Relaxed point defects in CaGa2O4 (Pnma)

Each is one defect in a periodic cell, named by the atoms that it adds and removes. Nearby atoms may have rearranged, and its site needn't be the most stable one. Unless it was free, the lattice is the bulk crystal's, which may come from another functional.

Cu in place of one Ga atom (Ca32CuGa63O128, charge +1, atomic moments summing to 0.9 μB), relaxed in r2SCAN:
224
Lattice="-9.1143 0 10.5643 -9.1143 0 -10.5643 -9.1143 -11.9355 0" pbc="T T T"
O -14.421 -6.715 -9.797
Ga -9.865 -0.784 -9.467
Ga -13.088 -5.225 -9.387
Ca -16.02 -8.201 -8.931
O -11.811 -3.73 -8.867
O -9.364 -2.239 -8.266
O -18.431 -11.188 -8.243
O -13.934 -8.215 -7.566
O -13.916 -5.224 -7.568
O -16.401 -9.696 -6.95
O -16.372 -6.715 -6.977
O -7.262 -0.769 -6.969
Ca -20.612 -11.184 -6.93
Ca -11.464 -5.227 -6.922
Ca -11.474 -2.249 -6.938
Cu -17.719 -11.187 -6.467
Ga -17.639 -8.191 -6.456
Ga -8.505 -2.251 -6.464
Ga -14.417 -9.704 -6.366
Ga -14.426 -6.714 -6.379
Ga -14.425 -3.73 -6.381
O -9.861 -3.714 -6.051
O -9.86 -0.694 -6.051
O -18.997 -9.719 -6.043
O -12.598 -9.7 -5.514
O -12.602 -6.718 -5.518
O -12.599 -3.728 -5.517
O -12.58 -0.746 -5.517
O -14.743 -2.231 -5.051
O -14.749 -11.19 -5.041
O -14.753 -8.209 -5.047
O -14.748 -5.221 -5.049
O -17.502 -11.186 -4.578
O -17.502 -8.218 -4.52
O -17.489 -5.222 -4.519
O -8.374 -5.218 -4.52
O -8.386 -2.217 -4.526
Ga -22.039 -11.189 -4.178
Ga -12.917 -11.191 -4.179
Ga -12.919 -8.205 -4.182
Ga -12.924 -5.222 -4.185
Ga -12.927 -2.239 -4.184
Ga -18.844 -9.676 -4.09
Ga -18.822 -6.704 -4.105
Ga -9.704 -6.716 -4.106
Ga -9.705 -3.735 -4.109
Ga -9.725 -0.761 -4.089
O -20.082 -11.189 -3.589
Ca -15.871 -9.691 -3.65
O -20.096 -8.206 -3.588
O -10.977 -8.208 -3.583
Ca -15.888 -6.712 -3.643
O -10.978 -5.219 -3.589
Ca -15.884 -3.727 -3.644
Ca -6.772 -3.729 -3.643
O -10.978 -2.232 -3.595
Ca -6.753 -0.751 -3.65
O -22.545 -9.699 -2.993
O -13.43 -9.697 -2.997
O -13.434 -6.714 -2.998
O -13.432 -3.727 -2.997
O -13.428 -0.744 -2.995
O -4.315 -0.748 -2.996
O -17.972 -9.719 -2.313
O -17.989 -6.718 -2.291
O -8.876 -6.711 -2.287
O -17.99 -3.73 -2.286
O -8.875 -3.722 -2.294
O -8.856 -0.723 -2.313
O -24.653 -11.19 -1.692
O -15.53 -11.189 -1.704
O -15.534 -8.208 -1.703
O -15.536 -5.221 -1.7
O -6.423 -5.221 -1.699
O -15.539 -2.236 -1.693
O -6.419 -2.235 -1.703
Ca -20.45 -9.701 -1.63
Ca -11.325 -9.697 -1.638
Ca -20.445 -6.715 -1.637
Ca -11.329 -6.71 -1.643
Ca -11.328 -3.727 -1.64
Ca -11.335 -0.74 -1.631
Ca -2.211 -0.747 -1.637
Ga -23.382 -9.698 -1.172
Ga -14.257 -9.696 -1.18
Ga -14.261 -6.711 -1.179
Ga -14.262 -3.729 -1.177
Ga -5.147 -3.731 -1.178
Ga -14.266 -0.745 -1.172
Ga -5.142 -0.747 -1.179
Ga -17.468 -11.189 -1.094
Ga -17.473 -8.205 -1.104
Ga -8.367 -8.202 -1.1
Ga -17.48 -5.224 -1.1
Ga -8.366 -5.219 -1.101
Ga -17.48 -2.241 -1.099
Ga -8.358 -2.238 -1.103
O -22.048 -11.189 -0.762
O -12.919 -11.19 -0.764
O -22.047 -8.209 -0.763
O -12.927 -8.206 -0.765
O -12.929 -5.22 -0.766
O -12.931 -2.234 -0.765
O -3.812 -2.237 -0.764
O -19.297 -11.189 -0.241
O -10.178 -11.189 -0.167
O -19.299 -8.214 -0.245
O -10.193 -8.199 -0.231
O -19.305 -5.226 -0.234
O -10.19 -5.216 -0.235
O -19.306 -2.243 -0.231
O -10.184 -2.228 -0.246
O -17.151 -9.698 0.222
O -17.156 -6.716 0.23
O -8.046 -6.713 0.235
O -17.159 -3.73 0.236
O -8.042 -3.726 0.23
O -8.037 -0.745 0.222
O -8.048 -9.697 0.254
O -17.161 -0.746 0.254
O -23.539 -9.7 0.771
O -14.411 -9.699 0.763
O -14.417 -6.715 0.763
O -14.417 -3.728 0.765
O -5.304 -3.728 0.764
O -14.422 -0.743 0.77
O -5.297 -0.743 0.764
Ga -18.979 -9.698 1.096
Ga -9.869 -9.658 1.098
Ga -18.98 -6.719 1.095
Ga -9.869 -6.701 1.098
Ga -18.981 -3.741 1.098
Ga -9.865 -3.723 1.095
Ga -9.864 -0.743 1.096
Ga -22.206 -11.189 1.181
Ga -13.084 -11.189 1.174
Ga -22.204 -8.208 1.179
Ga -13.089 -8.201 1.173
Ga -13.087 -5.218 1.176
Ga -13.085 -2.235 1.177
Ga -3.974 -2.241 1.174
Ca -16.018 -11.189 1.643
Ca -16.02 -8.208 1.64
Ca -16.018 -5.225 1.638
Ca -6.906 -5.219 1.639
Ca -16.013 -2.243 1.629
Ca -6.906 -2.235 1.64
Ca -25.139 -11.191 1.683
O -20.927 -9.699 1.694
O -11.799 -9.698 1.701
O -20.927 -6.719 1.696
O -11.811 -6.712 1.695
O -11.81 -3.724 1.694
O -11.812 -0.742 1.693
O -2.683 -0.743 1.701
O -18.467 -11.188 2.282
O -18.47 -8.209 2.284
O -9.365 -8.202 2.297
O -18.473 -5.225 2.287
O -9.359 -5.217 2.287
O -9.356 -2.233 2.283
O -23.043 -11.188 3.004
O -13.906 -11.188 2.996
O -13.91 -8.205 2.996
O -13.914 -5.22 2.996
O -13.922 -2.233 2.997
O -4.794 -2.236 2.996
Ca -20.573 -11.189 3.639
O -16.365 -9.699 3.586
Ca -20.575 -8.21 3.64
Ca -11.483 -8.189 3.629
O -16.368 -6.716 3.586
Ca -11.465 -5.214 3.642
O -16.366 -3.734 3.583
O -7.254 -3.727 3.586
Ca -11.461 -2.233 3.64
O -7.25 -0.744 3.585
Ga -17.64 -11.189 4.107
Ga -17.642 -8.209 4.107
Ga -17.644 -5.227 4.103
Ga -8.531 -5.215 4.104
Ga -8.527 -2.233 4.107
Ga -14.426 -9.695 4.183
Ga -14.426 -6.711 4.184
Ga -14.422 -3.73 4.184
Ga -14.418 -0.745 4.193
Ga -5.309 -0.746 4.181
O -18.973 -9.7 4.518
O -18.974 -6.715 4.517
O -9.866 -6.721 4.517
O -9.86 -3.726 4.517
O -9.858 -0.743 4.518
O -12.601 -6.714 5.05
O -12.6 -3.727 5.048
O -12.599 -0.745 5.049
O -12.588 -9.695 5.05
O -14.738 -11.19 5.514
O -14.746 -8.209 5.515
O -14.748 -5.22 5.516
O -14.751 -2.237 5.517
O -17.483 -11.189 6.052
O -17.486 -8.209 6.052
O -8.371 -2.233 6.052
Ga -12.931 -8.203 6.384
Ga -12.925 -5.221 6.381
Ga -12.918 -2.24 6.382
Ga -18.816 -9.699 6.462
Ga -9.705 -3.725 6.459
Ga -9.702 -0.743 6.462
Ca -15.884 -9.699 6.926
Ca -15.885 -6.714 6.921
Ca -6.769 -0.743 6.925
O -20.091 -11.189 6.986
O -10.979 -5.221 6.978
O -10.977 -2.234 6.982
O -13.435 -6.715 7.57
O -13.434 -3.73 7.568
O -17.996 -9.704 8.294
O -8.881 -0.738 8.295
O -15.541 -8.208 8.872
Ca -11.329 -3.733 8.922
Ga -14.265 -6.714 9.389
Ga -17.469 -11.189 9.484
O -12.931 -5.224 9.8

Be in place of one Ga atom (BeCa16Ga31O64, charge -1), loosely relaxed in r2SCAN:
112
Lattice="-9.1143 -5.9678 0 9.1143 -5.9678 0 0 -5.9678 10.5643" pbc="T T T"
O 1.076 -9.7 0.241
O -8.039 -6.707 0.241
O 1.072 -6.71 0.229
O 1.072 -3.73 0.228
O 3.812 -6.707 0.75
O 3.813 -3.736 0.749
O 3.807 -9.697 0.776
O -5.307 -6.713 0.776
Ga -0.737 -9.717 1.124
Ga -0.753 -6.716 1.099
Ga 8.375 -6.692 1.125
Ga -0.753 -3.724 1.1
Ga -3.961 -8.203 1.179
Ga 5.152 -8.208 1.179
Ga -4.01 -5.221 1.191
Ga 5.141 -5.222 1.16
Ca -6.885 -8.204 1.63
Ca 2.228 -8.206 1.633
Ca 2.211 -5.221 1.639
O -2.698 -9.699 1.678
O -2.692 -6.711 1.695
O 6.416 -6.711 1.679
O -2.692 -3.73 1.696
Ca 2.097 -11.189 1.852
O -0.276 -11.188 2.326
O -0.248 -8.204 2.287
O -0.241 -5.22 2.279
O -0.248 -2.237 2.288
O -4.745 -8.23 2.998
O 4.367 -8.182 2.999
O -4.777 -5.221 3.01
O 4.324 -5.222 2.988
O 1.943 -9.585 3.549
O -7.166 -6.83 3.544
Ca -2.364 -11.189 3.606
Ca -2.324 -8.214 3.649
O 1.875 -6.695 3.578
Ca -2.344 -5.221 3.64
O 1.875 -3.747 3.578
Ca 6.791 -8.194 3.651
Ga 0.629 -8.271 4.086
Ga -8.485 -8.136 4.088
Ga 0.597 -5.22 4.097
Ga -5.304 -9.701 4.178
Ga 3.795 -9.683 4.169
Ga -5.317 -6.729 4.167
Ga 3.81 -6.711 4.178
Be 0.18 -11.185 4.364
O -0.731 -12.608 4.507
O -0.733 -9.767 4.507
O -0.733 -6.724 4.51
O -0.734 -3.718 4.51
O 5.636 -9.689 5.047
O -3.478 -6.721 5.046
O -3.474 -9.703 5.054
O 5.64 -6.706 5.054
O -5.622 -11.189 5.518
O 3.501 -11.189 5.518
O -5.618 -8.22 5.526
O 3.496 -8.19 5.526
O 0.741 -14.165 6.038
O 0.713 -11.187 5.964
O 0.74 -8.211 6.038
O 0.749 -5.221 6.044
Ga -3.8 -11.188 6.382
Ga 5.308 -11.189 6.37
Ga 8.534 -9.694 6.447
Ga -3.804 -8.207 6.379
Ga 5.31 -8.202 6.379
Ga -0.58 -6.717 6.448
Ga -0.584 -12.673 6.452
Ga -0.584 -9.706 6.454
Ca 2.33 -12.668 6.875
Ca -6.767 -9.695 6.919
Ca 2.33 -9.709 6.875
Ca 2.347 -6.715 6.92
O -1.857 -14.169 6.978
O -1.865 -11.189 7.002
O -1.857 -8.21 6.978
O -1.857 -5.221 6.975
O -4.312 -12.679 7.575
O 4.806 -12.683 7.565
O -4.312 -9.698 7.575
O 4.806 -9.695 7.564
O 0.247 -15.663 8.274
O 0.248 -12.677 8.27
O 0.248 -9.7 8.27
O 0.248 -6.712 8.276
O 2.693 -11.189 8.846
O 2.694 -14.173 8.859
Ca -2.215 -12.68 8.929
O -6.417 -11.188 8.854
Ca -2.215 -9.698 8.929
Ca 6.912 -9.697 8.928
O 2.695 -8.203 8.86
Ca -2.203 -6.713 8.928
Ga -5.15 -12.675 9.399
Ga 3.967 -12.683 9.369
Ga -5.151 -9.7 9.399
Ga 3.968 -9.695 9.369
Ga 0.75 -14.176 9.468
Ga -8.347 -11.187 9.485
Ga 0.752 -11.188 9.462
Ga 0.75 -8.201 9.468
O -3.813 -14.172 9.798
O -3.817 -11.188 9.808
O 5.304 -11.189 9.783
O -3.812 -8.206 9.798
O -1.07 -14.173 10.328
O -1.072 -11.189 10.323
O 8.046 -11.189 10.32
O -1.07 -8.205 10.327

Be in place of one Ga atom (BeCa16Ga31O64, charge +1), loosely relaxed in r2SCAN:
112
Lattice="-9.1143 -5.9678 0 9.1143 -5.9678 0 0 -5.9678 10.5643" pbc="T T T"
O 1.064 -6.71 0.2
O 1.079 -3.73 0.215
O 1.068 -9.695 0.258
O -8.039 -6.703 0.256
O 3.82 -9.685 0.78
O -5.31 -6.704 0.782
O 3.83 -6.683 0.771
O 3.821 -3.719 0.773
Ga -0.724 -9.725 1.148
Ga -0.755 -6.73 1.109
Ga 8.38 -6.729 1.122
Ga -0.743 -3.747 1.099
Ga -3.98 -8.198 1.18
Ga 5.163 -8.195 1.188
Ga -3.994 -5.22 1.196
Ga 5.166 -5.21 1.188
Ca -6.903 -8.19 1.641
Ca 2.248 -8.168 1.59
Ca 2.222 -5.206 1.638
O -2.675 -9.696 1.724
O -2.699 -6.716 1.708
O 6.447 -6.708 1.696
O -2.689 -3.743 1.688
Ca 2.181 -11.141 1.753
O -0.277 -8.24 2.343
O -0.237 -5.244 2.281
O -0.241 -2.279 2.288
O -0.213 -11.256 2.406
O -4.802 -8.192 3.012
O 4.409 -8.155 3.006
O -4.807 -5.223 3.019
O 4.355 -5.201 3.01
O 2.007 -9.485 3.434
O 1.783 -12.72 3.593
Ca -2.365 -8.172 3.621
Ca 6.756 -8.236 3.639
O 1.891 -6.666 3.583
O 1.87 -3.755 3.587
Ca -2.319 -11.216 3.654
Ca -2.361 -5.225 3.656
Be 0.44 -11.774 3.851
Ga 3.783 -9.656 4.147
Ga -8.518 -8.31 4.109
Ga 0.726 -8.225 4.089
Ga 0.586 -5.26 4.098
Ga -5.288 -9.691 4.182
Ga -5.356 -6.698 4.192
Ga 3.835 -6.693 4.179
O -0.737 -12.766 4.504
O -0.743 -6.754 4.527
O -0.752 -3.77 4.534
O -0.593 -9.886 4.732
O -3.407 -9.672 5.061
O 5.589 -9.71 5.062
O -3.512 -6.701 5.065
O 5.665 -6.706 5.081
O 0.548 -10.773 5.207
O -5.596 -11.166 5.519
O 3.388 -11.198 5.529
O -5.633 -8.218 5.521
O 3.481 -8.166 5.522
O 0.754 -5.22 6.049
O 0.736 -14.171 6.053
O 0.725 -8.189 6.058
Ga -0.704 -12.781 6.426
Ga -3.796 -11.179 6.391
Ga 5.279 -11.181 6.388
Ga -3.823 -8.19 6.392
Ga 5.283 -8.204 6.391
Ga 8.522 -9.726 6.478
Ga -0.579 -6.672 6.464
Ga -0.687 -9.551 6.618
Ca -6.769 -9.711 6.924
Ca 2.348 -9.667 6.884
Ca 2.355 -6.694 6.932
O -1.887 -14.202 6.999
Ca 2.378 -12.725 6.956
O -1.795 -11.178 6.971
O -1.896 -8.15 7.041
O -1.867 -5.218 6.994
O -4.3 -12.667 7.583
O 4.771 -12.672 7.575
O -4.299 -9.692 7.579
O 4.771 -9.693 7.57
O 0.276 -12.62 8.162
O 0.295 -9.72 8.231
O 0.236 -15.661 8.288
O 0.242 -6.704 8.292
O 2.689 -14.17 8.872
Ca -2.228 -12.674 8.948
O -6.421 -11.178 8.868
O 2.693 -11.186 8.856
O 2.693 -8.194 8.862
Ca -2.267 -9.695 9.013
Ca 6.903 -9.696 8.961
Ca -2.203 -6.695 8.958
Ga -5.152 -12.671 9.405
Ga 3.979 -12.661 9.402
Ga -5.162 -9.692 9.406
Ga 3.963 -9.689 9.389
Ga 0.743 -14.172 9.459
Ga -8.352 -11.182 9.497
Ga 0.761 -11.19 9.465
Ga 0.768 -8.19 9.48
O -3.815 -14.166 9.806
O -3.824 -11.187 9.814
O 5.308 -11.174 9.805
O -3.819 -8.188 9.809
O -1.061 -14.158 10.33
O -1.062 -11.194 10.312
O -1.057 -8.218 10.319
O 8.054 -11.185 10.383

Be in place of one Ga atom (BeCa16Ga31O64, charge +3), loosely relaxed in r2SCAN:
112
Lattice="-9.1143 -5.9678 0 9.1143 -5.9678 0 0 -5.9678 10.5643" pbc="T T T"
O 1.098 -6.627 0.124
O 1.137 -3.838 0.214
O 1.097 -9.728 0.29
O -8.017 -6.732 0.256
O 3.814 -9.701 0.76
O -5.287 -6.728 0.762
O 3.808 -6.718 0.768
O 3.831 -3.748 0.771
Ga -0.732 -9.748 1.13
Ga -0.681 -6.78 1.112
Ga 8.381 -6.727 1.114
Ga -0.685 -3.697 1.114
Ga -3.955 -8.216 1.16
Ga 5.15 -8.215 1.158
Ga -3.963 -5.229 1.162
Ga 5.156 -5.236 1.155
O -2.632 -6.709 1.609
O -2.648 -3.761 1.628
Ca 2.237 -11.214 1.657
O -2.66 -9.695 1.659
Ca -6.865 -8.226 1.662
Ca 2.256 -8.216 1.695
O 6.435 -6.735 1.665
Ca 2.28 -5.236 1.78
O -0.244 -5.247 2.208
O -0.216 -11.217 2.277
O -0.192 -8.233 2.26
O -0.186 -2.258 2.274
O -4.766 -8.215 2.987
O 4.334 -8.225 2.99
O -4.766 -5.233 2.983
O 4.343 -5.238 3.001
O 1.868 -12.699 3.614
Ca -2.378 -11.205 3.598
O 1.863 -9.72 3.614
Ca -2.35 -8.214 3.63
Ca 6.752 -8.243 3.605
O 1.857 -6.735 3.611
Ca -2.338 -5.238 3.633
O 1.862 -3.751 3.616
Ga 0.6 -11.211 4.081
Ga -8.51 -8.228 4.104
Ga 0.599 -8.233 4.125
Ga 0.583 -5.245 4.138
Ga -5.289 -9.706 4.186
Ga 3.822 -9.717 4.181
Ga -5.286 -6.722 4.164
Ga 3.822 -6.738 4.192
O -0.769 -12.706 4.387
O -0.751 -9.734 4.45
O -0.722 -6.742 4.516
O -0.718 -3.738 4.523
O -3.479 -6.721 5.048
O -3.48 -9.712 5.06
O 5.642 -9.71 5.057
O 5.642 -6.743 5.063
O -5.644 -11.21 5.501
O 3.476 -11.199 5.501
O -5.645 -8.217 5.495
O 3.464 -8.229 5.506
O 0.67 -14.096 6.12
O 0.635 -11.267 6.112
O 0.69 -8.301 6.106
O 0.73 -5.238 6.081
Ga -0.777 -12.699 6.233
Ga -0.713 -9.732 6.342
Ga -3.868 -11.207 6.368
Ga 5.316 -11.198 6.382
Ga -3.834 -8.206 6.364
Ga 5.267 -8.228 6.376
Ga 8.522 -9.714 6.479
Ga -0.602 -6.735 6.474
Ca 2.385 -12.688 6.857
O -1.906 -11.231 6.947
Ca -6.785 -9.708 6.903
Ca 2.344 -9.737 6.903
Ca 2.326 -6.744 6.912
O -1.853 -14.145 7.004
O -1.885 -8.233 6.961
O -1.855 -5.228 7.003
O -4.365 -12.7 7.568
O 4.773 -12.687 7.558
O -4.373 -9.702 7.56
O 4.783 -9.713 7.566
O 0.262 -15.644 8.306
O 0.05 -9.793 8.317
O 0.238 -6.781 8.296
O 2.639 -14.144 8.845
Ca -2.343 -12.7 8.875
O -6.443 -11.201 8.873
O 2.666 -11.198 8.929
Ca 6.917 -9.701 8.943
Ca -2.363 -9.621 8.851
O 2.658 -8.252 8.863
Ca -2.201 -6.709 8.945
O -0.013 -11.103 8.968
Ga -5.188 -12.693 9.392
Ga 3.98 -12.677 9.384
Ga -5.182 -9.717 9.39
Ga 3.991 -9.705 9.387
Ga -8.364 -11.233 9.461
Ga 0.856 -14.296 9.607
Ga 0.802 -8.202 9.56
O -3.819 -14.186 9.784
O -3.817 -11.19 9.785
O 5.31 -11.199 9.784
O -3.849 -8.198 9.781
Be 1.399 -11.179 9.897
O -1.074 -11.11 10.038
O -0.983 -14.082 10.236
O 8.069 -11.193 10.328
O -1.027 -8.254 10.325

Be in place of one Ga atom (BeCa16Ga31O64, atomic moments summing to 0.8 μB), loosely relaxed in r2SCAN:
112
Lattice="-9.1143 -5.9678 0 9.1143 -5.9678 0 0 -5.9678 10.5643" pbc="T T T"
O 1.068 -9.698 0.241
O -8.046 -6.707 0.244
O 1.019 -6.735 0.261
O 1.024 -3.688 0.284
O 3.821 -9.706 0.762
O -5.291 -6.706 0.762
O 3.788 -6.721 0.757
O 3.792 -3.726 0.758
Ga -0.753 -9.702 1.094
Ga -0.724 -6.75 1.143
Ga 8.362 -6.709 1.095
Ga -0.723 -3.692 1.145
Ga -3.969 -8.21 1.178
Ga 5.144 -8.205 1.178
Ga -3.967 -5.222 1.202
Ga 5.117 -5.224 1.183
Ca 2.144 -5.219 1.527
Ca 2.212 -11.188 1.635
O -2.706 -9.701 1.691
Ca -6.908 -8.199 1.653
Ca 2.203 -8.206 1.65
O -2.689 -6.716 1.712
O 6.406 -6.712 1.69
O -2.689 -3.731 1.711
O -0.249 -11.189 2.291
O -0.255 -8.238 2.318
O -0.254 -5.223 2.308
O -0.261 -2.202 2.323
O -4.795 -8.206 2.995
O 4.319 -8.208 2.995
O -4.792 -5.223 3.004
O 4.314 -5.223 2.996
O 1.867 -12.68 3.592
Ca -2.346 -11.19 3.642
O 1.867 -9.699 3.591
O 1.857 -6.719 3.593
O 1.857 -3.725 3.592
Ca -2.34 -8.213 3.651
Ca 6.772 -8.2 3.651
Ca -2.328 -5.223 3.664
Ga 0.587 -11.19 4.102
Ga -8.526 -8.199 4.126
Ga 0.59 -8.211 4.128
Ga 0.605 -5.222 4.113
Ga -5.314 -9.705 4.176
Ga 3.815 -9.695 4.181
Ga -5.298 -6.718 4.181
Ga 3.801 -6.71 4.176
O -0.743 -12.676 4.535
O -0.741 -9.703 4.534
O -0.735 -6.721 4.541
O -0.736 -3.726 4.54
O -3.483 -9.7 5.051
O 5.639 -9.695 5.056
O -3.474 -6.719 5.056
O 5.631 -6.713 5.052
O -5.631 -11.191 5.519
O 3.499 -11.191 5.51
O -5.625 -8.214 5.512
O 3.489 -8.2 5.514
O 0.769 -11.19 6.04
O 0.749 -14.163 6.075
O 0.75 -8.22 6.078
O 0.75 -5.223 6.066
Ga -3.805 -11.19 6.378
Ga 5.314 -11.19 6.384
Ga -3.802 -8.211 6.382
Ga 5.312 -8.202 6.382
Ga -0.568 -12.669 6.475
Ga -0.565 -9.715 6.477
Ga 8.533 -9.697 6.481
Ga -0.58 -6.717 6.483
Ca 2.372 -12.691 6.893
Ca -6.764 -9.7 6.932
Ca 2.372 -9.694 6.898
Ca 2.351 -6.715 6.933
O -1.851 -14.167 6.999
O -1.86 -11.19 6.984
O -1.849 -8.216 6.999
O -1.861 -5.223 6.996
O -4.309 -12.679 7.576
O 4.794 -12.684 7.568
O -4.309 -9.702 7.576
O 4.794 -9.698 7.569
O 0.25 -15.645 8.294
O 0.278 -12.567 8.306
O 0.28 -9.822 8.316
O 0.251 -6.74 8.297
O 2.625 -11.194 8.833
O 2.692 -14.169 8.863
Ca -2.192 -12.702 8.902
O -6.389 -11.191 8.883
Ca -2.19 -9.678 8.904
Ca 6.886 -9.705 8.938
O 2.694 -8.214 8.865
Ca -2.227 -6.711 8.938
Be 0.933 -11.203 8.958
Ga -5.133 -12.696 9.391
Ga 3.939 -12.678 9.382
Ga -5.134 -9.685 9.39
Ga 3.94 -9.706 9.384
Ga 0.748 -14.113 9.48
Ga -8.362 -11.191 9.475
Ga 0.751 -8.271 9.489
O -3.815 -14.175 9.8
O -3.736 -11.19 9.826
O 5.264 -11.192 9.795
O -3.815 -8.207 9.8
O -1.09 -14.172 10.328
O 8.032 -11.19 10.327
O -1.091 -8.209 10.33
O -1.195 -11.192 10.432

Be in place of one Ga atom (BeCa16Ga31O64, charge +2, atomic moments summing to 0.9 μB), loosely relaxed in r2SCAN:
112
Lattice="-9.1143 -5.9678 0 9.1143 -5.9678 0 0 -5.9678 10.5643" pbc="T T T"
O 1.089 -6.633 0.084
O -8.022 -6.746 0.246
O 1.116 -3.852 0.175
O 1.1 -9.733 0.285
O 3.807 -9.699 0.76
O -5.302 -6.738 0.766
O 3.812 -6.725 0.768
O 3.829 -3.748 0.771
Ga -0.737 -9.729 1.118
Ga -0.719 -6.717 1.083
Ga 8.38 -6.74 1.107
Ga -0.713 -3.756 1.099
Ga -3.969 -8.216 1.173
Ga 5.144 -8.223 1.165
Ga -3.964 -5.235 1.177
Ga 5.154 -5.237 1.16
Ca 2.239 -11.218 1.647
O -2.668 -9.699 1.667
Ca -6.883 -8.238 1.652
Ca 2.244 -8.213 1.684
O -2.683 -6.729 1.689
O 6.433 -6.737 1.668
Ca 2.255 -5.237 1.735
O -2.692 -3.746 1.695
O -0.201 -8.203 2.241
O -0.22 -11.213 2.267
O -0.201 -5.244 2.284
O -0.198 -2.279 2.258
O -4.788 -8.219 2.997
O 4.319 -8.219 2.996
O -4.791 -5.233 2.996
O 4.334 -5.235 2.999
O 1.862 -12.701 3.599
Ca -2.379 -11.2 3.599
O 1.86 -9.713 3.596
Ca -2.358 -8.204 3.628
Ca 6.747 -8.24 3.606
O 1.866 -6.729 3.605
Ca -2.337 -5.232 3.649
O 1.867 -3.741 3.619
Ga 0.598 -11.204 4.065
Ga -8.518 -8.223 4.095
Ga 0.591 -8.214 4.097
Ga 0.588 -5.235 4.131
Ga -5.297 -9.703 4.188
Ga 3.814 -9.712 4.184
Ga -5.296 -6.724 4.174
Ga 3.815 -6.733 4.19
O -0.775 -12.708 4.381
O -0.757 -9.717 4.439
O -0.732 -6.733 4.522
O -0.722 -3.718 4.538
O -3.485 -9.706 5.055
O 5.638 -9.706 5.062
O -3.485 -6.719 5.054
O 5.637 -6.739 5.057
O -5.64 -11.204 5.508
O 3.474 -11.193 5.512
O -5.645 -8.21 5.514
O 3.469 -8.225 5.515
O 0.652 -11.257 6.049
O 0.676 -14.081 6.123
O 0.704 -8.271 6.062
O 0.735 -5.227 6.076
Ga -0.762 -12.679 6.235
Ga -0.698 -9.713 6.334
Ga -3.854 -11.204 6.373
Ga 5.315 -11.196 6.385
Ga -3.824 -8.211 6.38
Ga 5.276 -8.22 6.385
Ga 8.526 -9.7 6.483
Ga -0.596 -6.731 6.469
Ca 2.374 -12.67 6.881
O -1.903 -11.221 6.919
Ca -6.779 -9.699 6.912
Ca 2.33 -9.726 6.904
Ca 2.33 -6.739 6.912
O -1.844 -14.13 7.01
O -1.879 -8.231 6.966
O -1.85 -5.223 7
O -4.346 -12.697 7.572
O 4.784 -12.686 7.565
O -4.344 -9.707 7.567
O 4.798 -9.709 7.571
O 0.133 -9.782 8.204
O 0.268 -15.64 8.304
O 0.246 -6.784 8.287
O 0.12 -11.136 8.712
O 2.652 -14.15 8.845
Ca -2.279 -12.667 8.918
O -6.444 -11.202 8.865
O 2.713 -11.196 8.936
Ca -2.255 -9.705 8.912
Ca 6.915 -9.703 8.94
O 2.672 -8.247 8.861
Ca -2.199 -6.732 8.935
Ga -5.174 -12.695 9.392
Ga 3.99 -12.679 9.389
Ga -5.156 -9.719 9.386
Ga 3.994 -9.712 9.39
Ga -8.362 -11.239 9.46
Ga 0.799 -8.231 9.541
Ga 0.854 -14.291 9.611
O -3.807 -14.18 9.793
O -3.847 -11.201 9.79
Be 1.32 -11.187 9.812
O 5.327 -11.203 9.795
O -3.824 -8.219 9.784
O -0.994 -14.123 10.25
O 8.072 -11.203 10.321
O -1.029 -8.266 10.311
O -1.279 -11.198 10.438
